Relaxed structures: amorphous Fe64Ni18B10P8

A learned potential made each cell by melting and quenching, and DFT then relaxed it at 0 K.

A cell of the glass, with its volume free (10 B, 64 Fe, 18 Ni and 8 P atoms), relaxed in r2SCAN:
100
Lattice="10.3556 0 0 0 10.3556 0 0 0 10.3556" pbc="T T T"
B 6.419 5.855 0.055
Fe 0.61 4.517 0.17
Fe 7.982 9.926 0.163
Fe 2.399 1.779 0.274
Ni 5.048 2.488 0.286
Fe 0.492 9.809 0.313
Ni 7.789 1.92 0.389
Fe 5.523 9.181 0.406
Fe 2.888 4.066 0.923
Fe 5.149 6.871 1.337
Fe 9.292 8.265 1.563
Fe 9.16 3.627 1.652
P 9.682 5.972 1.733
Ni 4.375 0.612 1.776
Ni 9.416 0.686 1.76
Fe 7.442 5.673 1.8
P 6.934 3.26 1.888
Fe 1.719 7.999 1.869
Ni 6.732 0.443 2.038
Fe 5.085 4.542 2.027
Fe 0.87 2.366 2.059
Ni 6.928 8.336 2.065
Fe 2.077 0.164 2.208
P 3.201 6.042 2.23
Fe 1.197 4.904 2.564
Fe 3.977 8.517 2.733
B 0.202 9.371 2.748
Fe 3.233 2.627 2.81
B 6.275 6.74 3.164
Ni 5.705 2.256 3.369
Fe 8.33 9.656 3.442
Fe 0.165 7.191 3.516
Fe 8.391 2.178 3.568
Ni 0.027 0.675 3.915
Fe 9.24 4.891 3.854
Fe 8.203 7.094 3.875
Ni 6.752 4.762 4.038
Fe 4.211 0.238 4.136
P 4.675 3.92 4.22
Fe 4.623 6.258 4.214
Fe 2.312 6.723 4.185
Fe 1.881 9.267 4.2
Fe 6.024 8.673 4.325
P 6.631 0.566 4.388
Fe 0.428 3.093 4.357
Fe 2.163 1.388 4.52
B 0.785 5.311 4.549
Ni 9.875 8.885 4.915
Fe 2.624 4.306 5.028
B 6.5 6.681 4.983
Fe 3.864 8.401 5.427
Fe 8.671 0.744 5.781
Fe 4.254 2.32 5.846
Fe 8.811 3.325 5.756
Fe 9.996 6.586 5.919
Ni 7.822 5.741 6.083
Fe 7.776 8.315 6.146
Fe 6.609 1.983 6.215
Fe 5.334 4.87 6.223
P 3.324 6.245 6.198
Fe 1.522 7.98 6.227
Fe 0.62 0.134 6.326
Fe 2.992 0.011 6.45
Fe 0.713 4.414 6.432
Fe 5.604 10.11 6.408
Fe 2.007 2.366 6.634
Fe 5.508 7.319 6.776
B 9.871 8.639 6.836
P 7.264 3.997 7.255
B 7.372 0.315 7.391
Ni 10.193 2.103 7.442
Fe 3.224 4.492 7.684
Fe 5.39 3.218 8.119
Ni 9.292 4.441 8.053
Fe 9.049 7.237 8.146
Fe 2.9 7.377 8.096
Fe 3.72 1.652 8.229
Fe 4.304 9.303 8.216
Fe 8.054 2.12 8.293
Fe 0.941 5.924 8.264
Fe 9.191 10.173 8.279
Fe 6.842 5.96 8.353
Fe 6.888 8.833 8.351
Fe 0.848 8.685 8.461
Fe 1.534 0.626 8.605
Fe 1.479 3.294 8.79
Fe 6.167 0.831 9.047
Fe 5.06 7.251 9.316
B 3.574 3.302 9.443
B 9.111 3.435 9.798
Fe 7.055 3.964 9.789
Ni 4.744 4.905 9.838
B 9.35 8.527 9.767
P 4.002 0.324 10.018
Ni 10.182 1.796 9.999
Ni 8.838 5.547 10.097
Fe 2.714 6.203 10.241
Ni 7.502 7.546 10.228
Ni 2.885 8.738 10.248
Fe 0.483 7.149 10.271

A cell of the glass, with its volume free (10 B, 64 Fe, 18 Ni and 8 P atoms), relaxed in r2SCAN:
100
Lattice="10.3313 0 0 0 10.3313 0 0 0 10.3313" pbc="T T T"
Ni 8.491 4.393 0.025
Fe 0.873 10.302 0.243
Fe 6.445 8.273 0.295
Fe 8.931 9.308 0.27
Fe 8.364 6.793 0.371
Ni 6.862 2.766 0.519
Fe 6.083 5.158 0.459
Fe 6.905 0.265 0.642
Ni 4.598 1.494 0.636
Fe 9.414 1.711 0.605
Ni 3.371 3.744 0.568
P 2.305 5.713 0.744
Fe 0.809 3.556 0.791
Fe 4.171 7.245 0.772
Fe 0.417 7.844 1.232
Fe 2.159 1.586 1.438
B 5.165 3.36 1.382
P 4.858 9.564 1.363
B 7.816 5.263 1.739
Fe 2.529 9.243 1.806
Fe 10.028 5.48 2.03
Ni 8.686 3.481 2.211
P 8.315 0.331 2.344
Fe 6.432 6.777 2.292
Ni 8.367 8.282 2.339
Fe 4.344 5.301 2.378
Ni 6.279 1.745 2.61
Ni 2.138 4.357 2.621
Fe 0.231 9.982 2.721
Ni 3.952 2.747 2.849
Fe 2.071 6.896 2.843
Fe 6.462 4.135 2.92
Ni 6.402 9.575 2.961
Fe 4.23 0.399 3.138
Fe 4.403 7.909 3.106
Fe 0.412 2.671 3.233
P 2.154 1.162 3.706
Fe 9.994 7.463 3.692
Fe 8.207 5.738 3.782
Fe 8.5 1.984 4.043
B 9.215 3.948 4.213
Fe 0.67 5.097 4.199
Fe 2.215 9.321 4.332
Fe 5.686 5.929 4.542
Fe 8.609 9.862 4.504
Fe 7.131 7.917 4.574
Ni 3.262 5.497 4.67
B 0.191 9.071 4.812
Fe 6.376 1.126 4.88
Fe 2.246 3.145 4.862
Fe 4.953 3.542 4.862
Ni 5.03 9.362 4.978
Fe 0.268 0.836 5.14
P 3.623 7.639 5.236
Fe 3.982 1.312 5.418
Fe 1.315 7.173 5.367
Fe 7.399 3.885 5.615
Fe 10.174 3.109 5.923
Fe 9.492 5.542 5.9
Ni 9.277 8.011 6.119
Fe 8.392 1.506 6.403
Ni 1.612 4.916 6.372
Ni 7.311 6.331 6.412
Fe 7.195 9.634 6.428
B 5.284 0.169 6.627
Fe 1.222 9.288 6.587
Fe 2.047 1.373 6.705
Fe 5.15 5.078 6.831
Fe 5.517 7.805 6.754
B 9.329 9.961 6.755
Fe 5.91 2.352 6.956
Fe 3.457 3.424 7.077
Fe 3.537 9.369 7.055
Fe 3.1 6.579 7.209
B 8.758 4.008 7.352
B 1.319 3.181 7.528
B 0.1 4.704 7.6
Fe 0.648 6.83 7.721
Fe 10.305 1.22 7.907
Fe 4.108 1.121 8.156
Ni 6.937 4.514 8.175
Fe 8.108 8.161 8.34
Fe 8.816 5.918 8.369
P 1.914 0 8.53
Ni 10.286 9.171 8.493
Fe 5.84 9.555 8.467
Fe 8.141 0.225 8.595
Fe 7.946 2.534 8.687
Fe 6.279 6.734 8.799
P 4.259 7.89 8.792
Fe 2.034 4.66 8.855
Fe 10.102 3.32 8.981
P 6.101 1.364 9.219
Fe 4.95 3.359 9.158
Fe 4.191 5.618 9.188
Ni 2.136 2.145 9.29
B 9.877 7.57 9.506
Fe 1.984 7.733 9.597
Fe 3.519 9.763 9.913
Fe 0.284 5.748 9.974

A cell of the glass, with its volume free (10 B, 64 Fe, 18 Ni and 8 P atoms), relaxed in r2SCAN:
100
Lattice="10.3439 0 0 0 10.3439 0 0 0 10.3439" pbc="T T T"
Fe 3.25 0.28 0.078
B 5.441 0.415 0.1
Fe 1.042 2.366 0.641
Fe 0.877 5.008 0.669
Fe 0.261 7.399 0.678
Fe 5.499 4.357 0.905
Fe 3.23 3.28 0.965
Fe 7.467 5.56 1.082
Fe 3.26 5.679 1.15
Fe 1.09 10.235 1.179
Fe 7.406 8.007 1.302
Fe 7.154 0.03 1.387
Fe 7.009 2.469 1.371
Fe 2.769 8.106 1.437
Ni 4.962 9.192 1.401
Fe 9.276 3.498 1.452
B 2.611 1.464 1.718
Fe 4.709 1.515 1.719
P 9.482 9.081 1.875
Fe 9.284 1.138 2.175
B 1.353 6.382 2.333
Fe 5.422 6.65 2.273
Fe 9.555 5.722 2.386
Fe 1.76 4.198 2.724
B 6.266 8.686 2.94
Fe 2.952 10.204 2.902
Fe 1.066 1.873 3.04
Fe 4.448 4.362 3.008
B 5.759 2.641 3.076
Fe 7.154 4.396 3.313
Ni 3.106 6.449 3.382
Fe 5.815 0.367 3.512
Ni 8.076 9.442 3.508
Ni 0.424 9.986 3.479
Ni 7.605 1.862 3.639
Fe 7.523 6.984 3.556
Ni 9.993 7.675 3.644
Fe 3.427 2.308 3.72
Fe 4.354 8.488 3.714
Ni 9.646 3.57 3.849
Ni 0.855 5.641 4.264
Ni 5.439 6.001 4.628
Fe 2.051 8.226 4.604
Fe 8.866 5.582 4.947
P 4.149 0.435 4.955
Fe 9.932 1.516 5.142
Fe 1.455 3.144 5.127
Fe 5.421 3.222 5.067
Fe 3.145 4.712 5.07
Fe 1.91 0.529 5.291
Fe 6.22 8.749 5.304
P 0.117 9.198 5.382
P 3.952 7.132 5.547
Ni 8.031 0.275 5.56
Fe 7.917 2.884 5.635
B 7.138 6.782 5.599
Fe 8.523 8.2 5.827
Fe 6.812 4.896 6.163
B 1.297 5.221 6.176
Fe 0.248 6.98 6.182
Fe 5.991 0.781 6.388
Ni 10.066 3.992 6.545
Fe 3.873 9.167 6.451
Fe 3.662 2.289 6.599
Fe 4.58 4.877 6.892
Ni 2.583 6.56 7.05
Fe 1.02 1.85 7.163
Ni 9.846 10.111 7.184
Fe 8.484 6.313 7.331
Fe 5.911 7.231 7.271
Fe 1.499 8.717 7.288
Fe 2.197 4.062 7.516
B 5.606 9.252 7.504
Fe 6.098 2.832 7.637
Fe 8.731 1.742 7.684
P 8.201 4.027 7.654
Fe 7.648 9.421 7.733
P 2.614 0.184 8.002
Fe 4.801 0.53 8.441
Ni 0.46 5.694 8.364
B 4.327 6.341 8.389
Ni 9.848 8.049 8.443
Fe 3.928 8.401 8.742
Fe 6.311 5.152 8.775
Fe 2.681 2.258 9.007
Fe 0.02 3.334 9.008
Fe 0.603 0.658 9.204
Fe 4.003 4.492 9.215
Ni 7.123 0.977 9.363
Fe 7.767 7.194 9.448
Fe 2.447 6.492 9.466
B 1.998 4.163 9.631
Ni 6.183 9.045 9.578
Fe 7.717 3.439 9.697
Ni 1.649 8.795 9.669
Fe 5.149 2.44 9.801
P 9.253 5.366 10.003
Fe 8.946 9.577 10.011
Fe 5.201 6.834 10.244
P 9.079 1.668 10.255

A cell of the glass, with its volume free (10 B, 64 Fe, 18 Ni and 8 P atoms), relaxed in r2SCAN:
100
Lattice="10.3413 0 0 0 10.3413 0 0 0 10.3413" pbc="T T T"
Fe 6.476 3.086 0.142
Ni 10.115 8.351 0.079
Ni 1.507 2.749 0.316
Fe 6.478 6.907 0.341
Fe 4.057 2.867 0.471
Fe 9.115 3.461 0.503
Fe 2.559 8.884 0.513
Fe 0.916 0.408 0.818
B 8.169 8.049 0.8
Fe 7.885 1.314 0.855
Fe 9.106 6.132 0.873
P 7.23 4.904 1.175
P 3.16 5.117 1.208
Ni 1.658 6.739 1.242
Fe 5.474 0.889 1.437
Fe 0.747 4.505 1.678
Ni 6.616 8.956 1.837
Fe 8.944 9.86 1.786
Fe 2.856 1.155 1.92
Fe 4.478 7.169 1.902
Ni 4.118 9.528 2.196
Fe 5.178 4.869 2.284
Fe 9.972 1.973 2.353
Fe 0.834 8.864 2.372
Fe 7.304 3.038 2.556
Ni 2.798 3.418 2.622
P 5.062 2.645 2.745
Ni 9.07 7.72 2.662
Fe 8.952 4.793 2.914
Fe 6.891 6.595 2.937
Fe 7.274 0.715 3.314
Fe 0.477 6.406 3.369
Ni 2.771 8.03 3.418
Fe 2.771 5.676 3.609
Ni 1.86 0.125 3.737
Ni 4.496 0.91 3.909
Fe 5.294 8.508 3.949
Ni 0.675 3.647 3.951
Fe 9.731 10.292 3.951
Fe 7.682 8.86 4.206
B 0.462 1.639 4.405
Fe 8.803 2.554 4.452
Fe 4.273 3.664 4.628
Fe 7.048 4.83 4.698
Fe 4.915 6.037 4.68
Ni 6.372 2.382 4.852
B 2.297 4.048 4.925
Fe 0.882 8.356 4.89
Fe 2.372 1.983 5.06
Fe 8.775 6.806 5.055
B 6.688 7.121 5.078
P 9.363 4.635 5.233
Fe 3.444 9.717 5.473
Fe 6.066 10.222 5.548
Fe 1.032 5.658 5.581
B 3.235 5.235 5.79
Fe 2.797 7.314 5.775
P 9.308 8.948 5.811
Fe 8.361 0.774 6.001
P 4.422 1.678 6.101
Fe 0.568 0.355 6.211
Ni 5.1 7.922 6.268
Fe 0.403 2.883 6.389
Fe 7.986 3.472 6.748
Fe 5.434 4.015 6.682
B 1.916 9.147 6.729
Fe 7.365 8.46 6.882
Fe 2.814 3.53 6.985
Fe 6.845 6.017 6.978
Fe 6.407 1.707 7.131
Ni 9.431 5.581 7.283
Fe 0.395 7.727 7.269
Fe 2.65 0.824 7.381
Ni 4.278 5.971 7.406
Fe 1.917 5.805 7.746
Fe 5.026 9.97 7.755
B 7.19 10.338 7.804
Fe 9.199 9.628 7.948
Fe 3.266 8.339 8.086
Fe 4.518 2.496 8.401
B 6.581 3.247 8.433
Ni 9.697 3.518 8.486
B 1.29 3.697 8.5
Ni 5.77 7.574 8.551
Fe 0.59 1.523 8.665
Fe 8.225 1.711 8.743
Fe 1.223 9.577 8.718
B 2.532 2.47 8.888
Fe 8.426 7.204 8.868
Fe 7.842 4.858 9.162
Fe 5.414 4.909 9.265
Fe 3.013 4.484 9.384
P 1.512 7.359 9.39
Fe 5.957 1.031 9.481
Fe 0.264 5.394 9.56
Ni 7.36 9.335 9.718
Fe 3.317 0.618 9.784
P 9.467 0.152 9.93
Fe 3.806 6.767 9.9
Fe 4.953 9.04 10.294
